Relaxed surfaces of BaCa7BeMn15P16 (P3m1)

Miller indices refer to the conventional cell with roughly a = 8.2 Å, c = 13.8 Å. A slab's termination, or an adsorbate's site, needn't be the most stable one. Unless it was free, the lattice is the bulk crystal's, which may come from another functional.

A (10-11) slab (2 Ba, 2 Be, 14 Ca, 30 Mn and 32 P atoms, net moment 9.7 μB), relaxed in r2SCAN with the first 32 atoms held:
80
Lattice="8.164 0 0 4.082 15.4124 0 0 0 28.3859" pbc="T T F"
Ca 2.045 1.214 11.972
Ca 6.119 1.214 11.972
Ca 8.164 8.934 11.968
Ba 4.082 8.982 12.001
P 1.992 6.683 12.172
P 6.172 6.683 12.172
P 4.082 14.494 12.188
P 8.164 14.497 12.196
Mn 8.164 5.45 12.83
Mn 4.082 5.492 12.856
Mn 6.133 13.304 12.899
Mn 10.195 13.304 12.899
Mn 4.082 2.974 14.203
Mn 8.164 2.951 14.182
Mn 6.126 10.735 14.233
Mn 10.202 10.735 14.233
P 2.043 1.737 14.89
P 6.121 1.737 14.89
P 8.164 9.475 14.907
Ca 2.047 7.308 15.118
Ca 6.117 7.308 15.118
P 4.082 9.491 15.11
Ca 4.082 15.016 15.116
Ca 8.164 15.008 15.106
P 8.164 5.1 15.237
P 4.082 5.128 15.316
P 6.128 12.868 15.336
P 10.2 12.868 15.336
Mn 2.045 3.873 15.991
Mn 6.119 3.873 15.991
Mn 8.164 11.631 16.021
Mn 4.082 11.674 16.056
Mn 4.082 6.024 8.318
Mn 6.147 13.842 8.349
Mn 10.181 13.842 8.349
P 4.082 12.66 8.646
P 2.064 4.876 8.679
P 6.1 4.876 8.679
Ca 8.164 2.874 8.84
Ca 4.082 2.794 8.877
P 4.082 8.295 8.928
Ca 6.146 10.474 8.903
Ca 10.182 10.474 8.903
P 8.164 12.664 8.886
P 2.036 0.681 9.07
P 6.128 0.681 9.07
P 8.164 8.528 9.151
Mn 1.898 7.124 9.614
Mn 6.266 7.124 9.614
Mn 4.082 14.92 9.728
Mn 8.164 14.95 9.775
Mn 2.054 4.569 11.046
Mn 6.11 4.569 11.046
Mn 4.082 12.367 11.099
Be 8.164 12.393 11.148
P 4.082 3.347 11.804
P 8.164 3.33 11.787
P 6.262 11.242 11.779
P 10.066 11.242 11.779
Mn 8.164 2.326 16.658
Be 4.082 8.984 17.25
Mn 2.139 1.19 17.333
Mn 6.025 1.19 17.333
Mn 8.164 9.063 17.348
P 8.164 0.126 18.048
P 2.207 7.935 17.956
P 5.957 7.935 17.956
P 4.082 0.046 18.108
Ca 4.082 5.694 18.104
Ca 6.133 13.383 18.194
Ca 10.195 13.383 18.194
P 2.017 3.403 18.458
P 6.147 3.403 18.458
P 8.164 11.248 18.476
Ba 8.164 5.827 18.593
P 4.082 11.391 18.568
Mn 6.062 10.111 18.808
Mn 10.266 10.111 18.808
Mn 4.082 2.305 18.857
Mn 8.164 2.258 19.236

A (10-11) slab (2 Ba, 2 Be, 14 Ca, 30 Mn and 32 P atoms, net moment 10 μB), relaxed in r2SCAN with the first 40 atoms held:
80
Lattice="8.164 0 0 4.082 15.4124 0 0 0 27.0864" pbc="T T F"
Mn 4.082 6.194 11.03
Mn 8.164 6.217 11.051
Mn 6.12 13.978 11.081
Mn 10.208 13.978 11.081
P 2.039 4.981 11.738
P 6.125 4.981 11.738
P 4.082 12.718 11.755
Ca 4.082 2.847 11.964
Ca 8.164 2.839 11.954
Ca 6.129 10.551 11.966
Ca 10.199 10.551 11.966
P 8.164 12.734 11.957
P 4.082 8.344 12.085
P 2.036 0.699 12.184
P 6.128 0.699 12.184
P 8.164 8.372 12.164
Mn 2.037 7.116 12.839
Mn 6.127 7.116 12.839
Mn 4.082 14.874 12.868
Mn 8.164 14.918 12.904
Mn 2.034 4.567 14.182
Mn 6.13 4.567 14.182
Mn 4.082 12.359 14.219
Be 8.164 12.414 14.25
P 8.164 3.324 14.862
P 4.082 3.357 14.882
P 6.272 11.231 14.869
P 10.056 11.231 14.869
Ca 2.045 1.214 15.102
Ca 6.119 1.214 15.102
Ca 8.164 8.934 15.098
Ba 4.082 8.982 15.131
P 1.992 6.683 15.302
P 6.172 6.683 15.302
P 4.082 14.494 15.318
P 8.164 14.497 15.326
Mn 4.082 5.492 15.986
Mn 8.164 5.45 15.96
Mn 6.133 13.304 16.03
Mn 10.195 13.304 16.03
Mn 6.118 7.742 8.211
Mn 10.21 7.742 8.211
Mn 4.082 0.128 8.333
Ba 8.164 12.125 8.469
Be 8.164 0.163 8.584
P 4.082 6.523 8.555
P 8.164 6.553 8.58
P 5.974 14.457 8.616
P 10.354 14.457 8.616
Ca 2.034 4.409 8.87
Ca 6.13 4.409 8.87
Ca 4.082 12.173 8.943
P 8.164 2.291 8.996
P 4.082 2.353 9.064
P 6.064 9.948 9.05
P 10.264 9.948 9.05
Mn 4.082 8.727 9.684
Mn 8.164 8.781 9.706
Mn 2.032 1.195 9.774
Mn 6.132 1.195 9.774
Mn 4.082 2.939 17.341
Mn 8.164 2.935 17.333
Mn 6.13 10.716 17.37
Mn 10.198 10.716 17.37
P 2.04 1.744 18.022
P 6.124 1.744 18.022
P 8.164 9.471 18.025
Ca 2.024 7.339 18.183
Ca 6.14 7.339 18.183
P 4.082 9.52 18.192
Ca 4.082 15.068 18.191
Ca 8.164 15.065 18.188
P 8.164 5.173 18.442
P 4.082 5.182 18.454
P 6.131 12.925 18.501
P 10.197 12.925 18.501
Mn 2.041 3.97 18.82
Mn 6.123 3.97 18.82
Mn 4.082 11.742 18.922
Mn 8.164 11.695 18.879

A (10-12) slab (3 Ba, 3 Be, 21 Ca, 45 Mn and 48 P atoms, net moment 13.4 μB), relaxed in r2SCAN with the first 56 atoms held:
120
Lattice="8.164 0 0 0 19.6852 0 0 0 30.5482" pbc="T T F"
P 0 0.13 12.343
P 4.082 0.129 12.335
Mn 2.045 8.535 12.55
Mn 6.119 8.535 12.55
Mn 2.031 18.46 12.63
Mn 6.133 18.46 12.63
Ca 2.037 2.219 12.811
Ca 6.127 2.219 12.811
Ca 2.047 12.069 12.819
Ca 6.117 12.069 12.819
Mn 2.048 5.69 13.009
Mn 6.116 5.69 13.009
Mn 2.038 15.599 13.074
Mn 6.126 15.599 13.074
P 0 4.32 13.286
P 4.082 4.295 13.257
P 0 14.19 13.311
P 4.082 14.14 13.507
P 2.09 7.338 14.746
P 6.074 7.338 14.746
P 2.036 17.269 14.8
P 6.128 17.269 14.8
Mn 0 5.991 15.014
Mn 4.082 5.96 14.976
Mn 0 15.878 15.054
Mn 4.082 15.908 15.101
Ca 4.082 9.536 15.271
Ba 0 9.572 15.317
Ca 0 19.37 15.265
Ca 4.082 19.375 15.277
Mn 0 3.175 15.488
Mn 4.082 3.16 15.46
Mn 0 13.063 15.53
Be 4.082 13.105 15.578
P 2.039 1.784 15.743
P 6.125 1.784 15.743
P 2.19 11.787 15.787
P 5.974 11.787 15.787
P 4.082 4.86 17.146
P 0 4.862 17.229
P 0 14.735 17.254
P 4.082 14.736 17.262
Mn 2.037 3.456 17.469
Mn 6.127 3.456 17.469
Mn 2.051 13.381 17.548
Mn 6.113 13.381 17.548
Ca 2.035 6.99 17.738
Ca 6.129 6.99 17.738
Ca 2.045 16.826 17.729
Ca 6.119 16.826 17.729
Mn 2.034 0.612 17.928
Mn 6.13 0.612 17.928
Mn 2.044 10.521 17.993
Mn 6.12 10.521 17.993
P 0 18.902 18.176
P 4.082 18.927 18.205
Ca 1.985 17.387 8.123
Ca 6.18 17.387 8.123
P -0.001 9.359 8.408
Mn 2.034 10.523 8.389
Mn 6.129 10.523 8.39
P 4.082 19.343 8.38
Mn 2.033 0.92 8.468
Mn 6.131 0.92 8.468
P 4.081 9.39 8.456
P 0 19.302 8.606
P 2.044 2.746 9.912
P 6.12 2.746 9.912
P 1.977 12.367 9.917
P 6.187 12.366 9.917
Mn 0 11.04 10.134
Mn 0 1.434 10.239
Mn 4.082 1.394 10.182
Mn 4.082 11.083 10.176
Ba 4.082 14.569 10.16
Ca 0 4.824 10.374
Ca 4.082 4.819 10.361
Ca 0 14.468 10.412
Mn 0 8.21 10.491
Mn 4.082 8.23 10.534
Mn 4.082 18.144 10.606
Be 0 18.2 10.713
P 2.045 6.854 10.85
P 6.119 6.854 10.849
P 1.889 16.841 10.872
P 6.275 16.841 10.872
P 0 9.903 12.25
P 4.082 9.91 12.351
P 4.083 9.073 18.289
P 0 9.216 18.409
P 2.004 2.272 19.625
P 6.161 2.272 19.625
P 2.083 12.266 19.74
P 6.08 12.266 19.74
Mn 4.082 0.909 19.937
Mn 4.082 10.853 19.911
Mn 0 0.888 19.975
Ca 0 4.388 20.04
Mn 0 11.072 19.992
Ca 4.082 14.446 20.094
Ca 0 14.418 20.188
Mn 0 17.725 20.365
Mn 4.082 17.743 20.368
Mn 1.787 8.952 20.471
Mn 6.379 8.952 20.464
Mn 4.083 7.687 20.567
P 1.896 6.551 20.678
P 6.269 6.551 20.678
P 2.047 16.392 20.657
P 6.117 16.392 20.657
Ba 4.082 4.194 20.951
Be 0 7.387 21.322
P 4.079 9.64 21.967
P 8.163 9.491 22.089
Mn 2.049 18.309 22.11
Mn 6.115 18.309 22.111
P 0 19.442 22.073
P 4.082 19.494 22.056
Ca 1.97 11.394 22.471
Ca 6.19 11.391 22.47
